Relaxed point defects in AlSiCN (P3m1)

Each is one defect in a periodic cell, named by the atoms that it adds and removes. Nearby atoms may have rearranged, and its site needn't be the most stable one. Unless it was free, the lattice is the bulk crystal's, which may come from another functional.

One interstitial Mn atom (Al16C16MnN16Si16, charge +3, atomic moments summing to 3.5 μB), loosely relaxed in r2SCAN:
65
Lattice="7.7269 2.6767 -5.0218 -1.5454 8.03 -5.0218 7.7269 2.6767 5.0218" pbc="T T T"
Si 7.735 9.697 -7.691
Si 4.606 9.812 -7.606
C 4.669 8.04 -7.02
C 7.737 8.008 -7.025
C 9.303 10.706 -7.003
Al 6.162 5.381 -5.06
Al 1.57 8.031 -5.057
Al 3.114 5.379 -5.023
Al 4.639 8.022 -5.027
Al 7.734 8.028 -5.03
Al 6.078 10.657 -4.817
Al 9.415 10.653 -4.835
N 4.643 4.476 -4.381
N 7.723 4.477 -4.425
N 9.289 7.133 -4.372
N 0.006 7.152 -4.416
N 3.093 7.154 -4.364
N 6.188 7.152 -4.383
N 7.748 9.834 -4.402
N 12.383 12.502 -4.375
N 4.569 9.779 -4.347
N 10.917 9.772 -4.341
Si 7.625 4.545 -2.682
Si 10.93 4.541 -2.673
Si 1.567 4.491 -2.55
Si 4.627 4.477 -2.584
Si 3.146 7.134 -2.569
Si 6.183 7.162 -2.587
Si 9.288 7.19 -2.585
Si 12.391 7.152 -2.584
Si 7.747 9.823 -2.56
Si 13.923 9.81 -2.585
Si 4.636 9.803 -2.547
Si 10.865 9.804 -2.545
C 1.559 2.69 -2.043
C 4.642 2.694 -2.023
C 7.722 2.678 -1.982
C 9.283 5.342 -1.993
C 3.098 5.367 -1.993
C 6.163 5.378 -2.018
C 12.394 5.373 -1.999
C 4.654 8.04 -1.991
C 7.739 8.032 -2.029
C 10.842 8.016 -1.995
C 13.919 8.038 -2.022
C 9.301 10.706 -2.039
Mn 9.281 3.557 -1.239
Al 1.55 2.695 -0.046
Al 4.643 2.692 -0.039
Al 3.13 5.333 -0.002
Al 6.188 5.367 -0.016
Al 12.383 5.375 -0.004
Al 4.688 8.031 0.001
Al 7.733 8.038 -0.039
Al 9.288 5.479 0.2
N 3.095 1.795 0.604
N 4.666 4.449 0.639
N 7.74 4.471 0.638
N 10.837 4.466 0.64
N 6.22 7.142 0.638
N 9.285 7.229 0.668
Si 7.731 4.477 2.464
Si 10.834 4.47 2.466
C 7.737 2.681 2.976
Al 7.725 2.685 4.978

One interstitial Mn atom (Al16C16MnN16Si16, charge +1), loosely relaxed in r2SCAN:
65
Lattice="7.7269 2.6767 -5.0218 -1.5454 8.03 -5.0218 7.7269 2.6767 5.0218" pbc="T T T"
Si 4.623 9.799 -7.611
Si 7.719 9.652 -7.528
C 9.254 10.702 -7.054
C 7.716 7.944 -6.988
C 4.626 8.022 -7.034
C 6.177 10.703 -7.05
Al 1.568 8.003 -5.064
Al 6.149 5.358 -5.045
Al 4.627 8.028 -5.034
Al 7.712 8.007 -4.994
Al 6.18 10.703 -5.028
Al 9.262 10.698 -5.029
N 4.622 4.464 -4.37
N 7.667 4.481 -4.368
N -0.005 7.077 -4.37
N 3.09 7.125 -4.389
N 6.159 7.128 -4.37
N 9.268 7.134 -4.384
N 4.633 9.816 -4.384
N 7.72 9.803 -4.386
N 10.807 9.807 -4.388
N 12.352 12.476 -4.383
Mn 9.259 3.563 -3.348
Si 1.543 4.427 -2.576
Si 4.594 4.459 -2.568
Si 3.084 7.129 -2.593
Si 9.265 7.137 -2.59
Si 12.359 7.149 -2.57
Si 6.15 7.154 -2.569
Si 4.649 9.813 -2.575
Si 7.727 9.808 -2.577
Si 10.809 9.804 -2.577
Si 13.885 9.794 -2.569
Si 7.579 4.533 -2.505
Si 10.942 4.527 -2.506
C 1.543 2.653 -2.02
C 4.628 2.672 -2.024
C 3.06 5.349 -2.014
C 9.261 5.34 -2.028
C 6.098 5.387 -1.961
C 12.417 5.387 -1.966
C 4.614 8.038 -2.013
C 7.714 8.021 -2.024
C 10.807 8.019 -2.012
C 13.899 8.022 -2.02
C 6.187 10.699 -2.02
C 9.268 10.697 -2.022
Al 1.537 2.7 -0.04
Al 4.644 2.681 -0.026
Al 3.08 5.35 -0.013
Al 9.262 5.335 -0.006
Al 6.156 5.354 0.032
Al 12.364 5.357 0.028
Al 4.623 8.02 -0.013
Al 7.715 8 -0.026
Al 10.803 8.019 -0.012
Al 6.146 10.681 -0.04
N 7.714 4.454 0.638
N 10.812 4.451 0.634
N 9.259 7.119 0.637
N 3.128 1.799 0.652
N 4.619 4.451 0.65
N 6.17 7.136 0.651
Si 10.812 4.445 2.444
Si 7.721 4.451 2.447

One interstitial Mn atom (Al16C16MnN16Si16, charge -1, atomic moments summing to 1.6 μB), loosely relaxed in r2SCAN:
65
Lattice="7.7269 2.6767 -5.0218 -1.5454 8.03 -5.0218 7.7269 2.6767 5.0218" pbc="T T T"
Al 6.174 10.696 -10.015
Si 7.747 9.717 -7.643
Si 4.606 9.793 -7.586
C 4.621 8.019 -7.016
C 7.723 7.99 -7.013
C 6.058 10.648 -7.04
C 9.405 10.628 -7.042
Al 6.157 5.367 -5.029
Al 9.279 5.366 -4.994
Al 1.57 8.017 -4.995
Al 4.65 8.038 -5.021
Al 7.728 8.034 -5.014
Al 10.818 8.041 -5.025
Al 9.259 10.713 -4.981
Al 12.353 10.701 -5.024
N 4.639 4.452 -4.364
N 7.703 4.476 -4.401
N 0.009 7.102 -4.399
N 3.126 7.117 -4.378
N 6.19 7.138 -4.363
N 9.278 7.16 -4.377
N 10.816 9.815 -4.352
N 12.347 12.475 -4.376
N 4.646 9.815 -4.347
N 7.727 9.776 -4.308
Si 4.636 4.439 -2.555
Si 7.645 4.509 -2.621
Si 10.905 4.499 -2.619
Si 3.136 7.112 -2.567
Si 6.2 7.15 -2.555
Si 9.276 7.173 -2.565
Si 12.356 7.151 -2.554
Si 13.892 9.812 -2.553
Si 1.556 4.45 -2.544
Si 4.65 9.81 -2.544
Si 7.725 9.818 -2.522
Si 10.814 9.816 -2.547
C 1.537 2.672 -1.972
C 4.626 2.667 -1.988
C 3.109 5.33 -1.998
C 6.15 5.373 -1.994
C 12.395 5.374 -1.99
C 9.265 5.487 -2.021
C 4.665 8.026 -1.997
C 7.731 8.042 -1.987
C 10.82 8.047 -1.995
C 13.885 8.042 -1.982
C 9.273 10.705 -1.973
Mn 9.27 3.563 -1.625
Al 4.67 2.688 -0.012
Al 9.266 5.326 0.046
Al 12.359 5.348 0.008
Al 6.173 5.358 0.008
Al 7.733 7.994 -0.012
Al 10.817 8.013 0.001
Al 7.746 2.695 0.051
N 3.125 1.795 0.625
N 4.629 4.465 0.659
N 7.676 4.491 0.723
N 10.849 4.479 0.714
N 6.174 7.141 0.66
N 9.276 7.128 0.675
Si 7.707 4.473 2.506
Si 10.812 4.46 2.501
C 7.728 2.686 3.05

One interstitial Mn atom (Al16C16MnN16Si16, charge -3), loosely relaxed in r2SCAN:
65
Lattice="7.7269 2.6767 -5.0218 -1.5454 8.03 -5.0218 7.7269 2.6767 5.0218" pbc="T T T"
Al 6.172 10.687 -9.991
Si 7.739 9.688 -7.644
Si 4.613 9.8 -7.614
C 6.068 10.638 -7.148
C 9.407 10.631 -7.147
C 4.61 8.022 -7.042
C 7.725 7.96 -7.029
Al 9.134 10.788 -5.078
Al 6.159 5.367 -5.042
Al 9.285 5.374 -4.968
Al 1.582 8.011 -4.973
Al 4.665 8.058 -5.045
Al 7.731 8.053 -5.028
N 4.642 4.448 -4.377
N 7.695 4.48 -4.423
N 0.016 7.077 -4.424
N 3.158 7.1 -4.413
N 6.197 7.141 -4.377
N 9.278 7.185 -4.405
N 4.701 9.846 -4.383
N 10.763 9.846 -4.394
N 12.327 12.464 -4.405
N 7.726 9.755 -4.258
Si 1.554 4.425 -2.574
Si 4.643 4.434 -2.565
Si 7.631 4.517 -2.619
Si 10.935 4.516 -2.624
Si 3.133 7.115 -2.605
Si 6.209 7.147 -2.566
Si 9.274 7.166 -2.593
Si 12.348 7.158 -2.569
Si 4.674 9.827 -2.575
Si 10.792 9.83 -2.579
Si 13.885 9.819 -2.569
Si 3.089 1.785 -2.499
Si 7.726 9.817 -2.499
C 9.277 5.487 -2.127
C 1.538 2.666 -1.951
C 4.638 2.671 -1.987
C 3.107 5.326 -2.03
C 6.135 5.381 -1.994
C 12.425 5.391 -2.007
C 4.668 8.031 -2.03
C 7.734 8.033 -1.985
C 10.812 8.058 -2.02
C 13.869 8.054 -1.985
C 9.273 10.707 -1.955
Mn 9.285 3.562 -1.749
Al 7.872 2.764 -0.058
Al 9.271 5.187 -0.058
Al 4.696 2.695 -0.022
Al 12.347 5.34 -0.006
Al 3.077 5.39 -0.032
Al 6.179 5.356 0.007
Al 4.598 8.025 -0.032
Al 7.742 7.971 -0.021
Al 10.809 7.993 -0.023
N 3.153 1.803 0.598
N 4.617 4.482 0.644
N 6.155 7.146 0.644
N 9.279 7.067 0.638
N 7.655 4.504 0.763
N 10.87 4.495 0.764
Si 7.703 4.476 2.522
C 7.734 2.69 3.071

One interstitial Mn atom (Al16C16MnN16Si16, charge +5, atomic moments summing to 2.1 μB), loosely relaxed in r2SCAN:
65
Lattice="7.7269 2.6767 -5.0218 -1.5454 8.03 -5.0218 7.7269 2.6767 5.0218" pbc="T T T"
Si 7.668 9.65 -7.716
Si 4.594 9.778 -7.605
C 9.226 10.733 -7.089
C 4.676 8.03 -6.999
C 7.723 7.999 -7.019
Al 1.551 8.026 -5.087
Al 3.101 5.361 -5.012
Al 6.154 5.368 -5.049
Al 4.634 8.017 -5.012
Al 7.716 8.011 -5.03
Al 6.046 10.657 -4.831
N 4.629 4.465 -4.376
N 7.715 4.467 -4.404
N -0.008 7.15 -4.425
N 6.174 7.141 -4.376
N 9.275 7.124 -4.358
N 3.064 7.153 -4.372
N 7.7 9.826 -4.413
Al 9.362 10.654 -4.353
N 12.376 12.494 -4.358
N 4.553 9.774 -4.349
N 10.917 9.757 -4.329
Si 7.627 4.518 -2.663
Si 10.93 4.594 -2.694
Si 1.551 4.483 -2.555
Si 4.632 4.474 -2.588
Si 3.166 7.094 -2.597
Si 6.167 7.133 -2.588
Si 12.391 7.141 -2.587
Si 9.283 7.192 -2.583
Si 4.62 9.798 -2.555
Si 13.919 9.788 -2.587
Si 3.094 1.833 -2.533
Si 7.685 9.787 -2.533
Si 10.907 9.763 -2.522
C 9.288 10.697 -2.121
C 1.544 2.689 -2.033
C 4.65 2.695 -2.017
C 3.078 5.361 -1.992
C 6.16 5.365 -2.005
C 12.388 5.371 -1.997
C 4.623 8.036 -1.992
C 7.718 8.007 -2.018
C 10.837 7.994 -1.977
C 13.916 8.025 -2.022
C 6.17 10.701 -2.033
C 7.792 2.712 -1.941
C 9.274 5.278 -1.941
Mn 9.408 3.491 -1.183
Al 1.522 2.691 -0.039
Al 4.635 2.695 -0.031
Al 3.113 5.33 -0.001
Al 6.17 5.359 -0.009
Al 12.373 5.371 -0.008
Al 4.667 8.022 -0.001
Al 7.71 8.021 -0.031
Al 9.247 5.495 0.193
N 3.076 1.784 0.597
N 4.648 4.445 0.643
N 7.74 4.453 0.628
N 10.792 4.477 0.608
N 6.201 7.135 0.642
N 9.265 7.23 0.673
Si 7.724 4.462 2.464
Al 7.702 2.689 4.983

One interstitial Mn atom (Al16C16MnN16Si16, charge -2, atomic moments summing to 0.8 μB), loosely relaxed in r2SCAN:
65
Lattice="7.7269 2.6767 -5.0218 -1.5454 8.03 -5.0218 7.7269 2.6767 5.0218" pbc="T T T"
Al 6.174 10.691 -9.992
Si 7.727 9.687 -7.66
Si 4.615 9.79 -7.59
C 6.084 10.604 -7.081
C 9.399 10.619 -7.073
C 4.612 8.019 -7.016
C 7.727 7.971 -7.013
Al 6.158 5.366 -5.014
Al 9.279 5.364 -4.964
Al 1.579 8.008 -4.987
Al 7.727 8.047 -5.016
Al 4.658 8.051 -5.021
Al 10.808 8.053 -5.031
Al 12.34 10.704 -5.029
Al 9.212 10.754 -5.015
N 4.64 4.45 -4.356
N 7.696 4.473 -4.376
N 0.019 7.085 -4.419
N 3.142 7.108 -4.383
N 6.193 7.141 -4.359
N 9.274 7.172 -4.384
N 4.676 9.837 -4.355
N 10.792 9.83 -4.362
N 12.336 12.472 -4.381
N 7.72 9.778 -4.292
Si 7.653 4.51 -2.575
Si 10.921 4.525 -2.626
Si 3.13 7.111 -2.572
Si 6.202 7.151 -2.552
Si 9.279 7.171 -2.576
Si 10.803 9.822 -2.552
Si 3.083 1.786 -2.504
Si 1.554 4.432 -2.549
Si 4.638 4.437 -2.548
Si 12.349 7.156 -2.548
Si 4.662 9.822 -2.549
Si 7.722 9.825 -2.512
Si 13.886 9.818 -2.548
C 9.298 5.486 -2.076
C 4.634 2.667 -1.98
C 3.107 5.326 -2.005
C 6.145 5.378 -1.982
C 12.41 5.384 -1.987
C 4.664 8.03 -2.004
C 7.733 8.041 -1.987
C 10.813 8.054 -1.993
C 13.869 8.052 -1.961
C 9.271 10.708 -1.964
C 1.536 2.666 -1.943
Mn 9.288 3.559 -1.689
Al 4.683 2.693 -0.009
Al 7.794 2.76 0.001
Al 9.244 5.236 0.001
Al 12.352 5.347 0.012
Al 6.169 5.361 0.024
Al 7.739 7.977 -0.015
Al 10.81 7.999 0.003
N 3.145 1.788 0.611
N 4.618 4.473 0.664
N 10.855 4.492 0.746
N 6.163 7.146 0.663
N 9.274 7.084 0.663
N 7.647 4.508 0.78
Si 7.697 4.478 2.542
C 7.728 2.689 3.074

One interstitial Mn atom (Al16C16MnN16Si16, atomic moments summing to 2.4 μB), loosely relaxed in r2SCAN:
65
Lattice="7.7269 2.6767 -5.0218 -1.5454 8.03 -5.0218 7.7269 2.6767 5.0218" pbc="T T T"
Al 6.176 10.702 -10.026
Si 7.719 9.661 -7.659
Si 4.606 9.788 -7.586
C 4.629 8.017 -7.017
C 7.735 7.959 -7.012
C 6.118 10.57 -7.013
C 9.337 10.65 -7.038
Al 6.153 5.371 -5.034
Al 9.282 5.369 -5.019
Al 1.563 8.017 -5.007
Al 4.642 8.035 -5.021
Al 7.727 8.026 -5.01
Al 10.821 8.038 -5.021
Al 9.271 10.7 -4.958
Al 12.36 10.703 -5.015
Al 6.19 10.697 -4.922
N 4.636 4.458 -4.365
N 7.709 4.484 -4.408
N 0.005 7.098 -4.403
N 3.11 7.125 -4.368
N 6.182 7.141 -4.364
N 9.28 7.151 -4.375
N 10.825 9.812 -4.355
N 12.36 12.483 -4.369
N 4.63 9.809 -4.342
N 7.736 9.774 -4.308
Si 4.633 4.451 -2.56
Si 10.905 4.53 -2.633
Si 7.668 4.583 -2.643
Si 3.121 7.12 -2.564
Si 6.185 7.157 -2.558
Si 9.278 7.193 -2.57
Si 12.357 7.153 -2.557
Si 13.893 9.797 -2.557
Si 1.563 4.439 -2.549
Si 4.649 9.812 -2.54
Si 7.728 9.817 -2.521
Si 10.822 9.818 -2.549
C 1.552 2.664 -1.988
C 4.637 2.68 -1.99
C 3.099 5.34 -1.997
C 6.152 5.376 -1.996
C 12.395 5.372 -1.988
C 9.299 5.494 -2.023
C 4.644 8.032 -1.991
C 7.724 8.04 -1.99
C 13.886 8.034 -1.983
C 10.823 8.054 -1.997
C 9.277 10.703 -1.979
Mn 9.213 3.586 -1.602
Al 4.666 2.691 -0.013
Al 6.173 5.354 0.011
Al 12.366 5.352 0.013
Al 7.729 7.99 -0.018
Al 10.819 8.023 -0.002
Al 9.273 5.343 0.094
N 3.119 1.795 0.621
N 4.631 4.462 0.658
N 7.681 4.482 0.717
N 10.853 4.47 0.703
N 6.178 7.136 0.658
N 9.279 7.137 0.669
Si 7.711 4.471 2.504
Si 10.826 4.453 2.495
C 7.729 2.685 3.043

One interstitial Mn atom (Al16C16MnN16Si16, charge +2, atomic moments summing to 4.3 μB), loosely relaxed in r2SCAN:
65
Lattice="7.7269 2.6767 -5.0218 -1.5454 8.03 -5.0218 7.7269 2.6767 5.0218" pbc="T T T"
Si 7.724 9.7 -7.67
Si 4.607 9.79 -7.596
C 4.649 8.026 -7.015
C 7.722 8.003 -7.013
C 6.144 10.689 -7.029
C 9.306 10.686 -7.027
Al 3.103 5.369 -5.022
Al 6.155 5.368 -5.047
Al 1.557 8.023 -5.04
Al 4.629 8.011 -5.022
Al 7.724 8.022 -5.017
Al 6.075 10.641 -4.843
Al 9.388 10.639 -4.845
N 4.632 4.462 -4.372
N 7.711 4.47 -4.411
N -0.006 7.138 -4.406
N 3.087 7.139 -4.363
N 6.178 7.14 -4.372
N 9.278 7.136 -4.373
N 7.731 9.812 -4.366
N 12.366 12.486 -4.373
N 4.565 9.771 -4.339
N 10.897 9.768 -4.336
Si 7.62 4.522 -2.654
Si 4.62 4.46 -2.571
Si 10.915 4.52 -2.649
Si 3.124 7.118 -2.564
Si 12.375 7.144 -2.568
Si 6.174 7.151 -2.571
Si 9.278 7.174 -2.574
Si 13.908 9.8 -2.568
Si 1.554 4.481 -2.535
Si 4.623 9.796 -2.535
Si 7.732 9.81 -2.544
Si 10.851 9.794 -2.533
C 1.547 2.681 -2.025
C 4.635 2.678 -2.013
C 3.093 5.352 -1.987
C 6.149 5.372 -2.008
C 9.268 5.394 -2.008
C 12.383 5.37 -1.991
C 4.639 8.028 -1.987
C 7.724 8.029 -2.013
C 10.827 8.02 -1.993
C 13.909 8.029 -2.011
C 6.178 10.702 -2.025
C 9.286 10.698 -2.021
Mn 9.271 3.569 -1.227
Al 1.539 2.688 -0.023
Al 4.633 2.682 -0.028
Al 3.116 5.327 0.005
Al 6.178 5.355 -0.005
Al 12.368 5.359 0.005
Al 4.67 8.021 0.005
Al 7.72 8.029 -0.028
Al 9.275 5.478 0.178
N 3.087 1.789 0.616
N 4.652 4.443 0.65
N 7.729 4.459 0.652
N 10.821 4.458 0.655
N 6.205 7.132 0.65
N 9.274 7.22 0.683
Si 7.722 4.463 2.477
Si 10.823 4.458 2.478
Al 7.712 2.676 4.998

One interstitial Mn atom (Al16C16MnN16Si16, charge +4, atomic moments summing to 2.8 μB), loosely relaxed in r2SCAN:
65
Lattice="7.7269 2.6767 -5.0218 -1.5454 8.03 -5.0218 7.7269 2.6767 5.0218" pbc="T T T"
Si 7.721 9.694 -7.687
Si 4.598 9.785 -7.599
C 4.666 8.026 -7.008
C 7.723 8.012 -7.013
C 9.224 10.734 -6.97
Al 6.152 5.37 -5.056
Al 1.548 8.028 -5.055
Al 3.102 5.379 -5.015
Al 4.619 8.006 -5.015
Al 7.719 8.011 -5.023
Al 6.051 10.619 -4.782
Al 9.417 10.623 -4.801
N 4.626 4.468 -4.378
N 7.715 4.467 -4.414
N 6.169 7.142 -4.378
N 9.277 7.118 -4.36
N -0.013 7.151 -4.407
N 7.737 9.825 -4.405
N 12.382 12.496 -4.36
N 3.063 7.153 -4.344
N 4.539 9.759 -4.34
N 10.921 9.754 -4.331
Si 7.608 4.529 -2.674
Si 10.918 4.525 -2.665
Si 4.616 4.474 -2.585
Si 3.128 7.116 -2.558
Si 6.16 7.147 -2.585
Si 12.385 7.136 -2.582
Si 9.279 7.184 -2.578
Si 7.739 9.807 -2.556
Si 13.92 9.796 -2.582
Si 1.552 4.492 -2.542
Si 4.612 9.793 -2.542
Si 10.859 9.79 -2.538
C 1.555 2.683 -2.056
C 6.18 10.694 -2.055
C 4.642 2.69 -2.023
C 3.079 5.363 -1.978
C 6.149 5.372 -2.013
C 12.377 5.365 -1.991
C 4.622 8.034 -1.978
C 7.718 8.017 -2.025
C 10.835 8.005 -1.986
C 13.92 8.023 -2.029
C 9.292 10.695 -2.041
C 7.762 2.702 -1.946
C 9.267 5.309 -1.946
Mn 9.263 3.573 -1.134
Al 1.535 2.685 -0.048
Al 4.623 2.682 -0.031
Al 3.124 5.316 0.012
Al 6.178 5.355 -0.016
Al 12.375 5.369 -0.001
Al 4.685 8.019 0.012
Al 7.716 8.038 -0.031
Al 9.283 5.509 0.241
N 3.072 1.788 0.615
N 4.661 4.436 0.644
N 7.755 4.444 0.605
N 10.813 4.446 0.618
N 6.215 7.128 0.644
N 9.271 7.249 0.682
Si 7.729 4.459 2.462
Si 10.83 4.454 2.466
Al 7.714 2.681 4.974
